Relaxed surfaces of RbAg2AsS4 (I-42m)

Miller indices refer to the conventional cell with roughly a = 6.8 Å, c = 8.5 Å. A slab's termination, or an adsorbate's site, needn't be the most stable one. Unless it was free, the lattice is the bulk crystal's, which may come from another functional.

A (100) slab (8 Ag, 4 As, 4 Rb and 16 S atoms), relaxed in r2SCAN with the first 12 atoms held:
32
Lattice="6.7664 0 0 0 8.5334 0 0 0 28.575" pbc="T T F"
As 3.383 0 12.596
Ag 0 2.133 12.596
Rb 3.383 4.267 12.596
Ag 0 6.4 12.596
S 2.12 1.256 13.859
S 4.646 7.277 13.859
S 5.504 3.011 14.716
S 1.263 5.523 14.716
Rb 0 0 15.979
Ag 3.383 2.133 15.979
As 0 4.267 15.979
Ag 3.383 6.4 15.979
S 5.394 3.122 7.878
S 1.372 5.412 7.878
Rb 0 0 8.916
As 0 4.267 9.094
Ag 3.537 2.788 9.484
Ag 3.229 5.746 9.484
S 1.217 2.924 10.389
S 5.55 5.609 10.389
S 4.693 1.21 11.322
S 2.073 7.323 11.322
S 1.31 3.057 17.253
S 5.456 5.477 17.253
S 4.6 1.343 18.186
S 2.166 7.191 18.186
Ag 0.154 1.479 19.091
Ag 6.612 7.055 19.091
As 3.383 0 19.481
Rb 3.383 4.267 19.659
S 2.011 1.145 20.697
S 4.756 7.389 20.697

A (001) slab (6 Ag, 3 As, 3 Rb and 12 S atoms), relaxed in r2SCAN:
24
Lattice="6.7664 0 0 0 6.7664 0 0 0 28.7002" pbc="T T F"
S 2.064 2.207 8.788
S 4.702 4.56 8.788
Ag 0 3.383 8.992
Rb 0 0 10.105
As 3.383 3.383 10.051
S 4.614 2.098 11.338
S 2.152 4.668 11.338
Ag 0 3.383 12.089
Ag 3.383 0 12.279
S 1.257 1.265 13.091
S 5.509 5.501 13.091
As 0 0 14.35
Rb 3.383 3.383 14.35
S 5.509 1.265 15.609
S 1.257 5.501 15.609
Ag 3.383 0 16.421
Ag 0 3.383 16.611
S 2.152 2.098 17.362
S 4.614 4.668 17.362
Rb 0 0 18.595
As 3.383 3.383 18.649
Ag 0 3.383 19.708
S 4.702 2.207 19.912
S 2.064 4.56 19.912

A (101) slab (12 Ag, 6 As, 6 Rb and 24 S atoms), relaxed in r2SCAN with the first 22 atoms held:
48
Lattice="6.7664 0 0 0 10.8905 0 0 0 31.8057" pbc="T T F"
S 5.504 3.543 12.371
S 2.12 8.988 12.371
Rb 3.383 1.241 13.252
Rb 0 6.687 13.252
S 2.12 4.385 14.133
S 5.504 9.83 14.133
Ag 0 2.913 14.577
Ag 3.383 8.358 14.577
S 1.263 0.908 15.694
S 4.646 6.353 15.694
As 3.383 4.585 15.903
As 0 10.03 15.903
S 4.646 2.816 16.112
S 1.263 8.261 16.112
Ag 3.383 0.811 17.228
Ag 0 6.256 17.228
S 2.12 4.784 17.673
S 5.504 10.23 17.673
Rb 0 2.483 18.554
Rb 3.383 7.928 18.554
S 2.12 0.181 19.435
S 5.504 5.626 19.435
Rb 6.738 0.366 7.99
S 5.409 3.358 8.833
S 1.986 8.771 8.842
Ag 3.419 2.469 9.894
Ag 0.112 7.532 9.875
S 1.301 5.173 10.311
S 4.629 10.604 10.375
As 3.343 8.842 10.54
As 6.74 3.465 10.553
S 1.257 1.675 10.684
S 4.594 7.047 10.658
Ag 6.686 10.063 11.735
Ag 3.374 4.876 11.774
Ag 6.757 9.738 20.032
Ag 3.302 4.552 20.071
S 4.64 2.049 21.122
S 1.211 7.567 21.147
As 3.357 0.258 21.253
As 6.727 5.773 21.266
S 1.245 4.01 21.43
S 4.684 9.441 21.495
Ag 0.035 1.255 21.912
Ag 3.495 7.082 21.931
S 2.025 0.366 22.973
S 5.369 5.843 22.964
Rb 3.355 3.357 23.816

A (301) slab (10 Ag, 5 As, 5 Rb and 20 S atoms), relaxed in r2SCAN with the first 15 atoms held:
40
Lattice="6.7664 0 0 3.3832 13.2397 0 0 0 27.7059" pbc="T T F"
Ag 3.383 12.709 12.218
S 2.12 4.765 12.311
S 8.029 9.109 12.572
Rb 3.383 1.532 12.763
S 4.646 7.194 12.953
S 5.504 11.538 13.214
Ag 6.766 3.594 13.308
As 3.383 5.657 13.853
Ag 6.766 7.719 14.398
S 8.887 13.015 14.492
S 4.646 4.119 14.753
Rb 3.383 9.782 14.943
S 1.263 2.204 15.134
S 2.12 6.548 15.395
Ag 6.766 11.844 15.488
S 5.443 1.626 7.868
Rb 3.474 11.821 8.329
S 1.39 3.885 8.451
Ag 3.555 0.988 9.347
As 6.784 2.48 9.351
S 5.433 9.783 10.117
Ag 3.216 3.82 10.151
S 1.248 0.88 10.3
Rb 6.798 6.552 10.502
S 8.041 12.157 10.708
S 5.547 3.401 10.935
Ag 3.534 9.122 11.587
As 6.747 10.66 11.654
As 6.753 0.65 16.082
Ag 3.446 1.885 16.218
S 5.537 7.903 16.673
S 4.733 12.465 16.98
Rb 6.776 4.755 17.389
S 7.967 10.483 17.351
S 5.426 1.481 17.568
Ag 3.31 7.694 17.777
As 6.737 8.885 18.285
Ag 3.517 10.552 18.313
S 8.087 7.441 19.172
S 5.302 9.567 19.722
